Relaxed structures: amorphous Ge32Sb27Te27Se14

A learned potential made each cell by melting and quenching, and DFT then relaxed it at 0 K.

A cell of the glass, with its volume free (Ge31Sb26Se14Te26), relaxed in r2SCAN+rVV10:
97
Lattice="14.34 0 0 0 14.34 0 0 0 14.34" pbc="T T T"
Ge 7.793 14.049 0.531
Sb 12.132 1.211 0.659
Sb 11.431 11.363 0.652
Te 2.275 2.608 1.072
Te 13.474 5.907 1.081
Sb 1.731 12.643 1.111
Te 3.445 6.602 1.192
Sb 10.28 3.287 1.544
Ge 3.929 9.212 1.749
Ge 4.783 0.721 1.937
Sb 13.998 10.903 2.042
Se 6.467 2.623 2.097
Te 6.549 8.985 2.131
Ge 6.065 6.205 2.283
Te 10.739 13.629 2.252
Ge 0.567 0.809 2.374
Se 6.475 12.929 2.391
Sb 11.314 7.198 2.53
Sb 9.987 9.876 2.621
Ge 12.209 4.495 2.997
Ge 13.751 2.635 3.676
Sb 1.176 7.82 3.803
Se 9.933 2.17 3.872
Sb 2.581 10.344 3.892
Ge 7.558 1.968 4.105
Sb 13.081 12.503 4.323
Ge 12.934 8.205 4.43
Ge 7.246 13.92 4.433
Se 1.911 0.088 4.513
Te 1.542 4.004 4.461
Te 4.567 5.769 4.466
Te 8.609 6.192 4.519
Ge 11.582 10.297 4.705
Sb 3.884 1.775 4.911
Se 9.181 13.002 5.361
Se 12.78 1.582 5.604
Te 6.325 9.174 5.92
Ge 3.762 9.433 6.119
Te 5.33 13.659 6.132
Te 12.694 6.297 6.221
Sb 9.863 4.35 6.287
Sb 6.465 6.35 6.428
Sb 7.147 3.22 6.513
Sb 2.223 7.214 6.494
Ge 0.52 0.774 6.618
Te 0.415 11.529 6.639
Te 9.816 9.75 6.661
Ge 7.791 11.811 7.034
Sb 1.231 3.376 7.196
Se 3.726 2.61 7.378
Ge 0.598 9.04 7.591
Sb 3.561 11.435 7.966
Te 9.295 6.471 8.296
Ge 12.948 7.786 8.368
Se 9.944 0.65 8.817
Ge 7.908 1.885 8.752
Ge 11.183 9.502 8.914
Se 11.729 11.865 8.934
Sb 11.903 3.835 9.171
Ge 8.552 12.982 9.28
Te 13.889 0.555 9.379
Ge 3.345 7.411 9.484
Se 5.622 10.999 9.547
Ge 2.4 0.249 9.615
Sb 5.957 8.404 9.73
Te 2.01 9.769 9.74
Te 6.173 0.099 9.783
Ge 13.901 12.188 10.142
Te 5.71 4.727 10.248
Te 13.468 6.009 10.22
Ge 9.94 5.109 10.424
Ge 8.051 3.585 10.528
Sb 9.392 9.064 10.878
Te 2.433 2.701 10.957
Ge 12.517 2.118 11.131
Sb 9.834 11.906 11.449
Se 2.55 13.057 11.555
Te 2.446 6.558 11.931
Te 13.592 9.238 11.873
Ge 5.929 1.418 12.185
Ge 4.576 3.539 12.419
Sb 10.855 0.459 12.457
Se 13.093 12.976 12.467
Te 5.709 8.777 12.577
Te 8.355 2.302 12.816
Se 13.591 3.332 12.956
Sb 10.735 5.688 12.959
Ge 1.17 1.914 13.15
Ge 0.942 13.763 13.145
Ge 4.889 6.218 13.184
Sb 11.106 8.582 13.154
Te 8.126 11.641 13.716
Sb 1.189 8.462 13.823
Sb 3.167 10.564 13.842
Se 5.334 14.176 13.894
Ge 8.001 8.501 14.08
Te 8.134 5.783 14.241

A cell of the glass, with its volume free (Ge33Sb28Se14Te28), relaxed in r2SCAN+rVV10:
103
Lattice="14.6293 0 0 0 14.6293 0 0 0 14.6293" pbc="T T T"
Sb 2.799 2.198 0.112
Ge 0.366 3.418 0.134
Te 12.851 12.545 0.079
Te 9.224 13.341 0.183
Ge 14.411 0.021 0.302
Te 2.78 8.479 0.257
Te 5.677 10.843 0.348
Sb 14.346 7.955 0.79
Se 11.657 6.887 0.907
Se 9.627 10.197 1.178
Te 5.552 0.479 1.27
Se 3.566 4.517 1.322
Te 6.594 7.038 2.046
Ge 4.72 8.978 2.047
Te 2.27 12.807 2.027
Sb 9.739 4.657 2.14
Se 12.189 1.106 2.349
Sb 6.72 12.715 2.268
Ge 10.516 8.385 2.436
Sb 1.585 0.973 2.519
Ge 14.592 3.705 2.594
Ge 0.168 6.18 2.784
Te 14.464 10.029 2.934
Ge 12.138 3.436 3.033
Te 7.829 2.716 3.083
Ge 10.012 0.392 3.197
Ge 8.803 6.883 3.469
Ge 4.312 12.385 3.553
Sb 5.419 4.085 3.948
Te 10.8 12.395 3.874
Te 2.453 6.715 3.965
Ge 12.384 8.856 4.051
Ge 3.771 10.032 4.073
Ge 3.498 2.067 4.339
Se 13.012 6.562 4.402
Se 7.727 10.39 4.431
Se 7.213 14.138 4.848
Ge 1.587 9.079 4.987
Sb 1.483 3.696 5.42
Ge 12.253 3.131 5.528
Ge 8.674 12.362 5.55
Se 14.262 1.624 5.634
Ge 5.697 9.77 5.623
Ge 3.785 13.127 5.836
Te 10.605 1.063 5.912
Ge 8.539 7.254 5.919
Ge 7.903 1.421 6.215
Te 1.226 12.496 6.168
Ge 6.609 3.63 6.291
Ge 12.106 9.79 6.329
Sb 12.302 12.467 6.35
Se 4.016 0.829 6.402
Se 6.166 7.562 6.458
Te 8.922 4.793 6.763
Sb 0.004 6.299 7.331
Sb 9.606 9.373 7.32
Te 5.316 11.629 7.461
Sb 12.114 4.831 7.621
Sb 1.746 10.287 7.875
Sb 9.882 12.521 7.964
Sb 14.526 1.044 8.21
Sb 2.169 2.902 8.25
Sb 13.769 8.99 8.309
Te 5.184 4.391 8.414
Sb 3.17 6.758 8.369
Te 7.167 0.289 8.531
Sb 10.361 1.396 9.323
Te 10.599 7.797 9.428
Sb 12.853 2.924 9.615
Se 3.236 13.719 9.585
Sb 1.145 5.206 9.707
Ge 6.566 2.518 9.785
Ge 11.833 10.171 10.034
Ge 1.512 12.058 9.996
Sb 7.349 9.449 10.121
Te 13.684 13.108 10.292
Sb 8.944 3.666 10.406
Ge 8.169 13.057 10.611
Ge 3.392 7.778 10.763
Sb 2.399 1.151 10.902
Te 7.565 6.762 11.066
Te 1.008 8.414 11.522
Te 4.88 9.785 11.488
Te 10.268 14.454 11.728
Sb 5.045 1.938 11.935
Te 11.703 5.186 12.158
Se 4.036 5.691 12.177
Te 5.973 13.89 12.224
Se 12.544 9.561 12.295
Te 8.65 10.81 12.261
Sb 1.812 11.093 12.499
Ge 13.797 11.591 12.506
Sb 8.992 2.52 13.076
Te 13.448 1.897 13.181
Sb 9.708 6.939 13.235
Ge 6.029 6.943 13.268
Te 1.954 14.114 13.29
Se 0.454 5.543 13.575
Ge 7.46 0.398 14.113
Ge 11.39 3.43 14.239
Ge 2.737 5.926 14.22
Sb 7.8 4.974 14.306
Ge 7.841 9.165 14.429

A cell of the glass, with its volume free (Ge31Sb26Se14Te26), relaxed in r2SCAN+rVV10:
97
Lattice="14.3585 0 0 0 14.3585 0 0 0 14.3585" pbc="T T T"
Ge 12.083 13.599 0.115
Sb 10.975 5.863 0.432
Ge 9.748 13.048 0.476
Te 6.154 8.204 0.655
Ge 9.759 10.564 0.726
Sb 3.112 14.115 0.744
Ge 7.323 10.527 0.796
Ge 12.636 1.434 1.014
Sb 13.725 8.653 1.177
Se 1.653 2.726 1.264
Ge 5.635 0.213 1.532
Se 10.646 2.555 1.463
Sb 3.66 9.031 1.783
Sb 5.243 4.187 1.94
Se 9.581 7.465 1.967
Ge 11.715 10.131 2.147
Sb 13.285 12.24 2.085
Ge 12.741 6.501 2.378
Ge 6.352 12.23 2.375
Te 7.951 4.396 2.554
Sb 9.452 0.256 2.689
Sb 0.058 1.355 3.044
Se 0.345 5.305 3.04
Ge 4.626 6.644 3.173
Sb 1.987 13.345 3.295
Ge 5.522 1.865 3.398
Te 0.889 9.35 3.698
Te 4.549 10.937 3.78
Ge 10.975 7.232 3.964
Te 11.857 13.731 4.018
Se 8.06 12.409 4.103
Se 6.603 7.474 4.404
Se 11.235 9.607 4.431
Ge 3.564 0.82 4.488
Ge 7.69 2.01 4.711
Ge 0.94 6.903 4.679
Ge 7.879 5.482 4.996
Te 10.803 3.471 5.265
Ge 14.053 2.925 5.372
Te 3.25 5.96 5.434
Ge 7.271 14.055 5.844
Ge 10.111 6.058 6.062
Ge 4.737 8.303 6.14
Te 2.345 2.354 6.238
Te 4.669 13.431 6.22
Te 6.473 3.762 6.421
Sb 13.966 9.81 6.54
Se 0.431 13.195 6.581
Te 13.658 7.006 6.721
Ge 13.493 0.88 6.917
Te 9.1 8.91 7.261
Te 2.331 9.833 7.436
Te 11.071 0.207 7.721
Ge 10.61 2.778 7.775
Sb 8.227 12.488 7.861
Ge 1.912 0.237 7.998
Se 5.471 7.013 8.104
Sb 5.879 10.833 8.06
Ge 4.427 0.417 8.603
Te 12.483 4.239 8.939
Sb 2.865 7.2 8.894
Sb 11.24 8.783 9.05
Se 0.142 1.405 9.075
Sb 8.34 2.921 9.223
Se 8.364 5.524 9.406
Sb 7.481 9.066 9.626
Ge 14.328 10.272 9.57
Se 7.196 14.208 9.584
Ge 5.158 3.038 10.039
Sb 4.984 12.631 10.169
Te 2.627 4.144 10.348
Te 0.229 7.773 10.603
Sb 9.715 10.724 10.628
Te 1.974 11.838 10.57
Sb 10.228 6.492 10.898
Te 4.185 8.393 11.044
Ge 11.59 4.144 11.394
Sb 9.839 2.131 11.63
Te 12.904 11.026 11.938
Sb 12.597 13.842 11.86
Te 6.077 4.943 12.003
Te 4.62 1.227 12.076
Te 0.876 0.415 12.386
Ge 1.985 8.477 12.432
Sb 6.927 11.138 12.566
Sb 8.458 13.571 12.556
Se 8.49 7.453 12.692
Te 13.713 4.741 12.902
Ge 10.03 9.315 12.941
Sb 3.535 4.135 13.057
Sb 1.347 11.038 13.216
Se 12.029 7.849 13.287
Sb 8.007 3.401 13.54
Ge 6.73 0.963 13.679
Ge 14.342 2.382 13.919
Te 2.262 6.607 14.245
Te 4.096 11.563 14.161

A cell of the glass, with its volume free (Ge33Sb28Se14Te28), relaxed in r2SCAN+rVV10:
103
Lattice="14.6701 0 0 0 14.6701 0 0 0 14.6701" pbc="T T T"
Ge 2.241 1.261 0.045
Te 2.875 4.818 0.03
Ge 5.973 13.806 0.612
Te 11.299 12.727 0.753
Te 6.798 4.621 1.037
Sb 0.536 6.144 0.963
Sb 11.385 2.611 1.079
Sb 9.369 10.543 1.056
Se 0.362 0.075 1.245
Ge 2.038 8.409 1.302
Te 11.824 6.957 1.371
Ge 1.338 10.843 1.459
Te 7.758 7.873 1.695
Te 5.436 11.305 1.756
Ge 3.026 12.728 2.007
Ge 4.379 4.301 2.118
Te 4.536 1.675 2.324
Te 8.106 14.314 2.508
Se 14.029 11.195 2.793
Ge 9.726 6.192 3.138
Ge 10.457 13.307 3.122
Te 3.905 8.053 3.167
Te 0.785 2.951 3.281
Sb 11.709 4.117 3.454
Se 11.823 0.412 3.914
Sb 7.268 2.155 3.899
Ge 2.327 0.804 4.017
Ge 6.736 12.275 3.991
Ge 3.712 5.638 4.141
Te 10.854 10.921 4.205
Te 14.487 6.908 4.281
Ge 1.438 4.932 4.913
Se 4.832 13.574 4.925
Sb 10.192 2.151 4.956
Te 7.202 9.274 4.957
Ge 0.194 11.594 4.981
Se 10.62 7.526 5.059
Te 7.626 4.947 5.188
Sb 2.613 10.665 5.327
Te 0.138 14.194 5.622
Te 3.752 2.41 5.908
Ge 5.327 5.836 6.059
Sb 6.092 0.735 6.249
Ge 9.1 10.687 6.157
Sb 1.022 8.407 6.299
Sb 13.278 10.031 6.47
Te 8.46 13.261 6.524
Te 13.806 2.848 6.708
Sb 5.178 8.477 6.73
Sb 10.633 5.637 6.808
Ge 11.579 1.708 7.357
Sb 11.874 13.686 7.466
Sb 1.781 5.314 7.668
Ge 1.963 11.409 7.842
Sb 1.565 14.043 8.06
Te 10.312 9.491 8.157
Ge 5.042 4.812 8.365
Te 12.648 6.807 8.441
Ge 8.577 6.385 8.484
Sb 3.245 2.845 8.691
Ge 14.063 4.579 8.65
Se 7.429 4.086 8.79
Ge 6.67 7.986 8.864
Te 5.705 12.038 8.912
Sb 14.53 10.162 9.033
Sb 9.473 13.766 9.139
Ge 3.619 10.32 9.262
Ge 13.813 14.017 9.26
Se 10.872 2.807 9.406
Ge 9.303 11.204 9.853
Ge 4.946 6.628 10.034
Sb 2.481 7.64 9.993
Ge 7.122 10.122 10.054
Te 5.531 1.188 10.361
Se 13.366 11.995 10.48
Ge 12.958 3.41 10.59
Se 9.53 6.286 10.737
Ge 13.655 1.068 11.032
Ge 7.765 4.714 11.183
Te 2.458 11.505 11.358
Te 1.447 5.33 11.497
Sb 5.117 12.69 11.765
Se 10.268 11.161 12.015
Te 1.304 0.39 12.083
Sb 4.489 2.822 12.385
Sb 5.563 5.597 12.418
Ge 1.899 9.069 12.448
Te 8.877 2.738 12.503
Sb 6.131 9.918 12.482
Te 12.052 0.035 12.821
Ge 12.632 4.727 12.818
Sb 14.278 6.934 12.916
Se 7.526 13.579 13.268
Ge 8.252 11.267 13.387
Sb 8.377 7.473 13.702
Ge 14.344 13.742 13.824
Te 14.668 10.992 13.863
Sb 10.946 8.81 14.014
Se 3.59 8.691 14.135
Sb 6.627 2.143 14.282
Sb 10.32 4.945 14.274
Se 3.529 13.622 14.324
Se 13.635 3.328 14.546

A cell of the glass, with its volume free (Ge31Sb26Se14Te26), relaxed in r2SCAN+rVV10:
97
Lattice="14.3235 0 0 0 14.3235 0 0 0 14.3235" pbc="T T T"
Se 9.002 13.472 0.165
Sb 4.982 7.67 0.364
Ge 2.843 11.35 0.505
Se 9.772 2.433 0.804
Te 5.304 10.472 0.764
Te 8.483 7.829 0.926
Ge 10.202 5.511 1.182
Te 11.253 10.718 1.331
Te 3.054 1.246 1.355
Sb 0.974 9.678 1.445
Se 12.608 6.296 1.892
Ge 2.572 13.119 2.249
Sb 5.804 1.764 2.291
Ge 12.878 3.9 2.667
Te 6.477 13.392 2.658
Sb 0.005 12.558 2.897
Sb 10.169 8.814 3.249
Sb 8.862 2.271 3.274
Te 7.157 5.329 3.394
Se 3.463 5.601 3.427
Sb 5.343 7.527 3.508
Te 2.684 9.617 3.765
Se 7.859 9.882 3.81
Te 10.025 14.047 3.907
Ge 10.695 4.07 4.03
Ge 4.303 13.168 4.043
Te 14.264 0.727 4.219
Sb 1.233 6.873 4.183
Te 0.535 4.034 4.601
Ge 9.4 6.177 4.729
Ge 0.361 10.668 4.9
Te 3.89 1.133 5.266
Te 11.262 10.527 5.622
Ge 4.701 4.713 5.714
Te 4.916 11.236 5.677
Ge 7.885 13.765 5.714
Te 12.621 6.661 5.818
Ge 8.538 11.11 5.832
Sb 12.105 0.169 5.894
Sb 11.545 2.962 6.281
Te 7.066 2.32 6.409
Te 4.993 7.407 6.461
Ge 2.373 6.871 6.674
Ge 13.742 4.491 7.103
Te 1.414 11.872 7.059
Te 8.551 5.483 7.287
Se 2.729 4.647 7.428
Ge 11.89 8.587 7.385
Se 7.887 9.459 7.5
Sb 2.89 0.142 7.747
Ge 4.987 12.757 7.806
Se 9.334 13.932 7.91
Sb 9.288 2.564 8.055
Ge 13.244 11.749 8.185
Ge 10.052 7.295 8.545
Se 1.675 8.449 8.466
Te 13.972 1.002 8.557
Ge 7.235 13.148 8.849
Ge 13.617 9.348 9.037
Se 4.618 11.026 9.431
Te 11.995 5.675 9.569
Te 4.736 2.345 9.836
Sb 7.275 10.627 9.754
Te 5.476 6.583 10.075
Ge 13.926 13.168 10.141
Ge 6.443 0.438 10.532
Sb 0.183 2.967 10.563
Ge 1.354 7.188 10.641
Se 8.946 7.782 10.617
Sb 2.185 13.264 10.712
Sb 7.857 4.031 10.835
Sb 3.24 5.073 10.778
Te 10.188 11.595 10.76
Ge 13.068 7.815 11.118
Se 8.517 1.491 11.224
Ge 10.572 4.363 11.412
Sb 11.94 2.06 11.462
Ge 10.78 9.096 11.611
Sb 5.355 8.649 11.958
Ge 2.659 8.843 12.004
Ge 1.504 1.136 12.095
Ge 3.847 1.877 12.421
Ge 2.048 11.238 12.46
Sb 12.526 13.315 12.504
Te 5.274 13.906 12.724
Sb 8.135 11.718 12.842
Te 13.835 10.738 12.968
Se 10.986 5.985 13.149
Se 0.352 4.408 13.465
Sb 4.116 4.355 13.517
Te 6.932 4.592 13.504
Ge 13.53 6.585 13.758
Ge 9.717 9.673 13.844
Sb 7.509 1.362 14.1
Sb 0.091 0.403 14.218
Sb 12.747 2.79 14.196
Sb 2.109 7.502 14.318

A cell of the glass, with its volume free (Ge33Sb28Se14Te28), relaxed in r2SCAN+rVV10:
103
Lattice="14.5459 0 0 0 14.5459 0 0 0 14.5459" pbc="T T T"
Te 3.835 2.759 0.096
Ge 6.587 0.99 0.543
Ge 0.342 6.002 0.786
Se 8.632 13.865 0.842
Ge 12.03 6.33 0.888
Te 11.984 3.605 0.984
Se 8.073 7.352 1.002
Se 12.058 9.744 1.12
Ge 2.735 4.941 1.231
Sb 1.26 11.774 1.195
Te 7.883 3.382 1.268
Sb 5.367 10.273 1.443
Sb 2.646 9.278 1.45
Ge 0.786 2.026 1.743
Te 12.159 13.975 1.692
Sb 2.839 0.209 2.106
Te 4.862 6.262 2.2
Se 5.929 0.425 2.922
Ge 13.577 1.141 3.207
Se 10.875 6.467 3.156
Sb 0.061 7.257 3.211
Te 9.446 10.971 3.198
Ge 9.842 13.826 3.234
Ge 4.138 2.303 3.278
Ge 13.011 9.538 3.326
Te 1.666 3.825 3.508
Ge 0.022 11.442 3.57
Sb 6.16 4.204 3.667
Ge 7.191 12.621 3.709
Se 5.156 11.245 3.857
Ge 8.565 5.723 4.14
Sb 2.626 8.31 4.195
Te 9.824 2.343 4.314
Ge 12.812 5.385 4.286
Te 7.326 8.113 4.53
Ge 13.937 13.658 4.645
Ge 12.313 2.78 4.656
Sb 3.238 13.624 4.987
Sb 10.862 9.365 5.079
Ge 6.977 1.454 5.411
Te 1.576 10.562 5.509
Te 4.218 1.647 5.947
Te 11.669 13.471 5.9
Te 7.5 13.358 6.346
Ge 5.281 4.944 6.407
Se 0.995 13.916 6.447
Te 12.168 6.682 6.51
Sb 9.475 4.96 6.643
Ge 6.443 7.106 6.757
Sb 0.958 2.324 6.862
Se 12.878 2.456 6.996
Te 1.323 5.329 6.967
Sb 12.484 10.973 6.95
Sb 8.631 9.8 7.137
Te 4.631 8.856 7.495
Te 7.147 3.362 7.575
Sb 5.141 12.639 7.871
Ge 3.622 5.522 8.275
Sb 8.605 7.185 8.333
Sb 14.172 8.318 8.691
Se 9.912 0.813 8.781
Sb 12.127 5.073 8.916
Te 10.507 10.995 8.942
Sb 6.401 10.316 9.29
Se 13.516 14.16 9.392
Te 3.828 3.173 9.51
Se 5.628 14.543 9.515
Sb 0.29 5.676 9.735
Sb 1.169 2.319 9.88
Ge 9.283 2.933 10.043
Sb 11.732 7.765 10.19
Se 5.986 6.062 10.254
Ge 3.795 7.22 10.305
Sb 2.48 12.606 10.406
Ge 7.892 13.901 10.406
Ge 11.534 0.396 10.468
Se 0.748 9.698 10.634
Ge 7.713 7.814 11.167
Ge 4.608 9.536 11.299
Ge 14.537 13.022 11.276
Te 11.836 2.781 11.527
Sb 2.736 0.603 11.742
Sb 13.184 10.796 11.8
Te 7.737 1.624 11.903
Sb 5.112 4.21 12.166
Te 8.913 5.536 12.295
Te 13.181 6.434 12.319
Te 6.897 11.974 12.323
Te 10.813 13.208 12.306
Te 2.954 5.884 12.56
Te 9.969 9.366 12.767
Sb 2.873 11.032 12.791
Se 5.934 8.412 13.083
Te 0.355 0.194 13.24
Sb 0.82 7.975 13.563
Ge 10.025 2.834 13.666
Ge 10 7.113 14.113
Ge 7.728 9.97 14.154
Sb 4.83 12.598 14.208
Ge 10.483 0.392 14.288
Ge 14.403 3.535 14.344
Ge 6.793 5.492 14.367
Ge 14.034 10.213 14.358
